Relaxed structures from a DFT study of the reaction SiH4(g) + H* → SiH3* + H2(g) (exchange with a surface group; the molecule's Si atom gives one of its own H atoms to the leaving group, and takes the surface's) at a surface Ge atom on H-covered Ge(001)-2×1

They can include metastable forms and reference structures, such as a clean host or a free molecule. Learned potentials proposed many of the starting structures, and made any amorphous part.

A slab (Ge112H52Si), relaxed in r2SCAN+rVV10 with the first 64 atoms held:
165
Lattice="16.001 0 0 0 16.001 0 0 0 30" pbc="T T F"
H 2 0.829 6
H 6 0.829 6
H 10.001 0.829 6
H 14.001 0.829 6
H 2 3.171 6
H 6 3.171 6
H 10.001 3.171 6
H 14.001 3.171 6
H 2 4.829 6
H 6 4.829 6
H 10.001 4.829 6
H 14.001 4.829 6
H 2 7.171 6
H 6 7.171 6
H 10.001 7.171 6
H 14.001 7.171 6
H 2 8.83 6
H 6 8.83 6
H 10.001 8.83 6
H 14.001 8.83 6
H 2 11.172 6
H 6 11.172 6
H 10.001 11.172 6
H 14.001 11.172 6
H 2 12.83 6
H 6 12.83 6
H 10.001 12.83 6
H 14.001 12.83 6
H 2 15.172 6
H 6 15.172 6
H 10.001 15.172 6
H 14.001 15.172 6
Ge 2 2 7
Ge 6 2 7
Ge 10.001 2 7
Ge 14.001 2 7
Ge 2 6 7
Ge 6 6 7
Ge 10.001 6 7
Ge 14.001 6 7
Ge 2 10.001 7
Ge 6 10.001 7
Ge 10.001 10.001 7
Ge 14.001 10.001 7
Ge 2 14.001 7
Ge 6 14.001 7
Ge 10.001 14.001 7
Ge 14.001 14.001 7
Ge 0 2 8.414
Ge 4 2 8.414
Ge 8.001 2 8.414
Ge 12.001 2 8.414
Ge 0 6 8.414
Ge 4 6 8.414
Ge 8.001 6 8.414
Ge 12.001 6 8.414
Ge 0 10.001 8.414
Ge 4 10.001 8.414
Ge 8.001 10.001 8.414
Ge 12.001 10.001 8.414
Ge 0 14.001 8.414
Ge 4 14.001 8.414
Ge 8.001 14.001 8.414
Ge 12.001 14.001 8.414
Ge 4.032 0 9.822
Ge 7.969 0 9.822
Ge 12.032 0 9.822
Ge 15.97 0 9.822
Ge 4.032 4.001 9.823
Ge 7.968 4.001 9.823
Ge 12.031 4 9.822
Ge 15.97 4 9.822
Ge 4.032 8 9.823
Ge 7.968 8 9.823
Ge 12.031 8 9.822
Ge 15.97 8 9.822
Ge 4.032 12.001 9.823
Ge 7.968 12.001 9.823
Ge 12.032 12.001 9.821
Ge 15.97 12.001 9.821
Ge 2 -0.001 11.149
Ge 10.001 0 11.148
Ge 2 4 11.149
Ge 10 4.001 11.149
Ge 2 12.001 11.149
Ge 10 12.002 11.148
Ge 2 8 11.15
Ge 10 8 11.15
Ge 6 0 11.321
Ge 14.001 0 11.319
Ge 6 4.003 11.324
Ge 14 3.999 11.317
Ge 6 7.999 11.323
Ge 14.001 8 11.319
Ge 6 12 11.322
Ge 14.001 12.002 11.317
Ge 1.999 2 12.511
Ge 10.001 2 12.511
Ge 2.001 5.999 12.514
Ge 9.998 6 12.515
Ge 2 10.001 12.512
Ge 10.001 10.002 12.511
Ge 2 14.001 12.512
Ge 10 14.001 12.512
Ge 6 2.001 12.783
Ge 14.001 1.999 12.781
Ge 6 6.002 12.792
Ge 14 5.998 12.778
Ge 6 9.999 12.786
Ge 14.001 10.003 12.776
Ge 6 14.001 12.784
Ge 14.001 14.001 12.781
Ge 0.117 1.999 14.071
Ge 3.881 1.999 14.071
Ge 8.12 2 14.07
Ge 11.883 1.999 14.07
Ge 0.114 5.998 14.068
Ge 3.879 6 14.08
Ge 8.12 6.001 14.082
Ge 11.885 5.998 14.068
Ge 0.114 10.004 14.067
Ge 3.88 10 14.075
Ge 8.12 10.002 14.072
Ge 11.886 10.004 14.067
Ge 0.117 14.001 14.071
Ge 3.881 14 14.073
Ge 8.119 14.001 14.073
Ge 11.883 14.001 14.071
Ge 0.751 0 15.332
Ge 3.246 0 15.333
Ge 8.754 0.001 15.332
Ge 11.249 0 15.332
Ge 0.749 3.999 15.332
Ge 3.243 3.997 15.335
Ge 8.757 3.996 15.335
Ge 11.251 3.999 15.332
Ge 0.738 8.001 15.325
Ge 3.229 8.001 15.331
Ge 8.77 8.005 15.329
Ge 11.262 8.002 15.326
Ge 0.75 12.001 15.332
Ge 3.245 12.001 15.335
Ge 8.755 12.001 15.334
Ge 11.25 12.001 15.332
H 6.021 6.214 16.558
H 0.214 -0.001 16.774
H 3.782 0.002 16.775
H 8.218 0.002 16.775
H 11.785 0 16.774
H 0.211 3.999 16.773
H 3.776 3.989 16.777
H 8.224 3.983 16.777
H 11.789 4 16.774
H 0.203 8.001 16.768
H 3.741 8.009 16.782
H 8.259 8.021 16.78
H 11.795 8.004 16.769
H 0.212 12 16.773
H 3.779 12.001 16.777
H 8.22 11.999 16.776
H 11.787 12 16.774
Si 6.05 6.466 18.022
H 5.968 7.923 18.277
H 7.315 5.934 18.584
H 4.896 5.785 18.655

A slab (Ge112H52Si), relaxed in r2SCAN+rVV10 with the first 64 atoms held:
165
Lattice="16.001 0 0 0 16.001 0 0 0 30" pbc="T T F"
H 2 0.829 6
H 6 0.829 6
H 10.001 0.829 6
H 14.001 0.829 6
H 2 3.171 6
H 6 3.171 6
H 10.001 3.171 6
H 14.001 3.171 6
H 2 4.829 6
H 6 4.829 6
H 10.001 4.829 6
H 14.001 4.829 6
H 2 7.171 6
H 6 7.171 6
H 10.001 7.171 6
H 14.001 7.171 6
H 2 8.83 6
H 6 8.83 6
H 10.001 8.83 6
H 14.001 8.83 6
H 2 11.172 6
H 6 11.172 6
H 10.001 11.172 6
H 14.001 11.172 6
H 2 12.83 6
H 6 12.83 6
H 10.001 12.83 6
H 14.001 12.83 6
H 2 15.172 6
H 6 15.172 6
H 10.001 15.172 6
H 14.001 15.172 6
Ge 2 2 7
Ge 6 2 7
Ge 10.001 2 7
Ge 14.001 2 7
Ge 2 6 7
Ge 6 6 7
Ge 10.001 6 7
Ge 14.001 6 7
Ge 2 10.001 7
Ge 6 10.001 7
Ge 10.001 10.001 7
Ge 14.001 10.001 7
Ge 2 14.001 7
Ge 6 14.001 7
Ge 10.001 14.001 7
Ge 14.001 14.001 7
Ge 0 2 8.414
Ge 4 2 8.414
Ge 8.001 2 8.414
Ge 12.001 2 8.414
Ge 0 6 8.414
Ge 4 6 8.414
Ge 8.001 6 8.414
Ge 12.001 6 8.414
Ge 0 10.001 8.414
Ge 4 10.001 8.414
Ge 8.001 10.001 8.414
Ge 12.001 10.001 8.414
Ge 0 14.001 8.414
Ge 4 14.001 8.414
Ge 8.001 14.001 8.414
Ge 12.001 14.001 8.414
Ge 4.031 0 9.822
Ge 7.969 0 9.822
Ge 12.033 -0.001 9.821
Ge 15.97 0 9.822
Ge 4.031 4.001 9.823
Ge 7.97 4.001 9.823
Ge 12.031 4.001 9.823
Ge 15.969 4.001 9.823
Ge 4.032 8 9.823
Ge 7.97 8 9.823
Ge 12.031 7.999 9.823
Ge 15.969 8 9.823
Ge 4.031 12.001 9.822
Ge 7.968 12.001 9.821
Ge 12.033 12.001 9.821
Ge 15.97 12.001 9.822
Ge 2 0 11.149
Ge 10.001 -0.001 11.146
Ge 2 4 11.149
Ge 2 8 11.15
Ge 2 12 11.149
Ge 10.001 12.002 11.146
Ge 10 4.002 11.152
Ge 10 7.998 11.152
Ge 6 -0.001 11.319
Ge 14.001 0 11.32
Ge 6.001 4.001 11.321
Ge 14 4.001 11.322
Ge 6.001 7.999 11.321
Ge 14 7.999 11.322
Ge 5.999 12.001 11.319
Ge 14.001 12.001 11.319
Ge 2 2 12.513
Ge 10.002 1.998 12.508
Ge 1.999 6 12.513
Ge 9.999 6 12.522
Ge 2 10 12.513
Ge 10.001 10.003 12.507
Ge 2 14.001 12.512
Ge 10 14.001 12.511
Ge 5.999 1.999 12.78
Ge 14.001 1.999 12.782
Ge 6.002 6 12.787
Ge 13.998 6 12.788
Ge 5.999 10.002 12.78
Ge 14.001 10.001 12.781
Ge 6 14.001 12.782
Ge 14.001 14.001 12.782
Ge 0.118 2 14.072
Ge 3.882 2 14.072
Ge 8.119 1.998 14.064
Ge 11.882 1.998 14.068
Ge 0.117 6 14.073
Ge 3.881 6 14.073
Ge 8.117 5.999 14.085
Ge 11.881 6 14.085
Ge 0.118 10.001 14.072
Ge 3.882 10 14.073
Ge 8.119 10.005 14.063
Ge 11.882 10.003 14.067
Ge 0.118 14.001 14.072
Ge 3.882 14.001 14.072
Ge 8.118 14.001 14.071
Ge 11.882 14.001 14.071
Ge 0.752 0 15.333
Ge 3.248 0 15.333
Ge 8.753 0.001 15.33
Ge 11.248 0 15.331
Ge 0.753 4 15.334
Ge 3.248 4 15.334
Ge 8.751 3.989 15.336
Ge 11.248 3.992 15.338
Ge 0.752 8.001 15.334
Ge 3.247 8 15.334
Ge 8.753 8.011 15.33
Ge 11.25 8.01 15.336
Ge 0.752 12.001 15.333
Ge 3.248 12.001 15.333
Ge 8.753 12.001 15.331
Ge 11.248 12.001 15.331
H 0.217 -0.001 16.775
H 3.783 0 16.775
H 8.216 0.003 16.772
H 11.783 0.001 16.773
H 0.217 3.998 16.776
H 3.785 4 16.775
H 8.203 3.962 16.773
H 11.79 3.976 16.777
H 0.214 8.001 16.775
H 3.784 8.001 16.776
H 8.201 8.038 16.767
H 11.792 8.028 16.775
H 0.216 12 16.775
H 3.783 12.002 16.775
H 8.216 11.996 16.772
H 11.784 11.999 16.773
H 10.043 5.969 17.657
H 7.949 6.087 18.863
Si 9.41 6.318 18.952
H 9.675 7.744 19.255
H 9.984 5.464 20.019

A slab (Ge112H50Si), relaxed in r2SCAN+rVV10 with the first 64 atoms held:
163
Lattice="16.001 0 0 0 16.001 0 0 0 30" pbc="T T F"
H 2 0.829 6
H 6 0.829 6
H 10.001 0.829 6
H 14.001 0.829 6
H 2 3.171 6
H 6 3.171 6
H 10.001 3.171 6
H 14.001 3.171 6
H 2 4.829 6
H 6 4.829 6
H 10.001 4.829 6
H 14.001 4.829 6
H 2 7.171 6
H 6 7.171 6
H 10.001 7.171 6
H 14.001 7.171 6
H 2 8.83 6
H 6 8.83 6
H 10.001 8.83 6
H 14.001 8.83 6
H 2 11.172 6
H 6 11.172 6
H 10.001 11.172 6
H 14.001 11.172 6
H 2 12.83 6
H 6 12.83 6
H 10.001 12.83 6
H 14.001 12.83 6
H 2 15.172 6
H 6 15.172 6
H 10.001 15.172 6
H 14.001 15.172 6
Ge 2 2 7
Ge 6 2 7
Ge 10.001 2 7
Ge 14.001 2 7
Ge 2 6 7
Ge 6 6 7
Ge 10.001 6 7
Ge 14.001 6 7
Ge 2 10.001 7
Ge 6 10.001 7
Ge 10.001 10.001 7
Ge 14.001 10.001 7
Ge 2 14.001 7
Ge 6 14.001 7
Ge 10.001 14.001 7
Ge 14.001 14.001 7
Ge 0 2 8.414
Ge 4 2 8.414
Ge 8.001 2 8.414
Ge 12.001 2 8.414
Ge 0 6 8.414
Ge 4 6 8.414
Ge 8.001 6 8.414
Ge 12.001 6 8.414
Ge 0 10.001 8.414
Ge 4 10.001 8.414
Ge 8.001 10.001 8.414
Ge 12.001 10.001 8.414
Ge 0 14.001 8.414
Ge 4 14.001 8.414
Ge 8.001 14.001 8.414
Ge 12.001 14.001 8.414
Ge 4.031 0 9.822
Ge 7.969 0 9.822
Ge 12.032 0 9.823
Ge 15.969 0 9.823
Ge 4.032 4 9.822
Ge 7.969 4 9.822
Ge 12.033 4 9.822
Ge 15.97 4 9.822
Ge 4.031 8 9.822
Ge 7.969 8.001 9.822
Ge 12.032 8 9.822
Ge 15.97 8.001 9.823
Ge 4.032 12.001 9.822
Ge 7.969 12.001 9.822
Ge 12.033 12.001 9.822
Ge 15.97 12.001 9.822
Ge 2 0 11.149
Ge 10.001 0 11.149
Ge 2 4.001 11.149
Ge 10.001 3.999 11.147
Ge 2 8.001 11.149
Ge 10.001 8.001 11.149
Ge 2 12.001 11.149
Ge 10.001 12.002 11.147
Ge 6 0 11.32
Ge 14 0 11.321
Ge 6 4.001 11.32
Ge 14.001 4 11.32
Ge 5.999 8.001 11.32
Ge 14 8 11.32
Ge 6 12 11.321
Ge 14.001 12.001 11.32
Ge 2 2 12.512
Ge 10.001 2 12.512
Ge 2.001 6.001 12.513
Ge 10.003 5.999 12.509
Ge 2.001 10.001 12.512
Ge 10.003 10.002 12.509
Ge 2 14.001 12.512
Ge 10 14.001 12.512
Ge 6 2 12.782
Ge 14 2 12.783
Ge 6 6.001 12.782
Ge 14 6 12.782
Ge 6 9.999 12.783
Ge 14.001 10.001 12.781
Ge 6 14.001 12.782
Ge 14 14.001 12.783
Ge 0.118 2.001 14.072
Ge 3.882 2 14.071
Ge 8.118 2.001 14.07
Ge 11.882 2 14.073
Ge 0.117 6 14.071
Ge 3.883 6.001 14.074
Ge 8.121 6.005 14.066
Ge 11.882 5.999 14.071
Ge 0.117 10.001 14.071
Ge 3.882 10 14.073
Ge 8.121 9.996 14.066
Ge 11.882 10.002 14.071
Ge 0.118 14.001 14.072
Ge 3.882 14.001 14.071
Ge 8.118 14 14.071
Ge 11.881 14 14.073
Ge 0.752 0 15.332
Ge 3.248 0 15.332
Ge 8.751 0 15.332
Ge 11.247 0 15.333
Ge 0.753 4.001 15.332
Ge 3.248 4 15.333
Ge 8.749 4.003 15.33
Ge 11.245 4.001 15.333
Ge 0.75 8.001 15.331
Ge 3.245 8.001 15.334
Ge 11.241 8.001 15.326
Ge 0.752 12.001 15.333
Ge 3.248 12.001 15.333
Ge 8.75 11.998 15.33
Ge 11.245 12 15.334
Ge 8.742 8 15.351
H 0.217 0 16.775
H 3.784 0.001 16.774
H 8.215 -0.001 16.774
H 11.782 0 16.775
H 0.217 4 16.775
H 3.784 4 16.776
H 8.212 3.998 16.772
H 11.78 4.003 16.776
H 0.214 8 16.773
H 3.772 8.002 16.779
H 11.775 8.001 16.77
H 0.217 11.999 16.775
H 3.784 12.002 16.775
H 8.213 12.001 16.772
H 11.78 12 16.776
H 6.465 7.979 17.609
Si 7.951 7.991 17.588
H 8.455 6.785 18.293
H 8.437 9.203 18.296
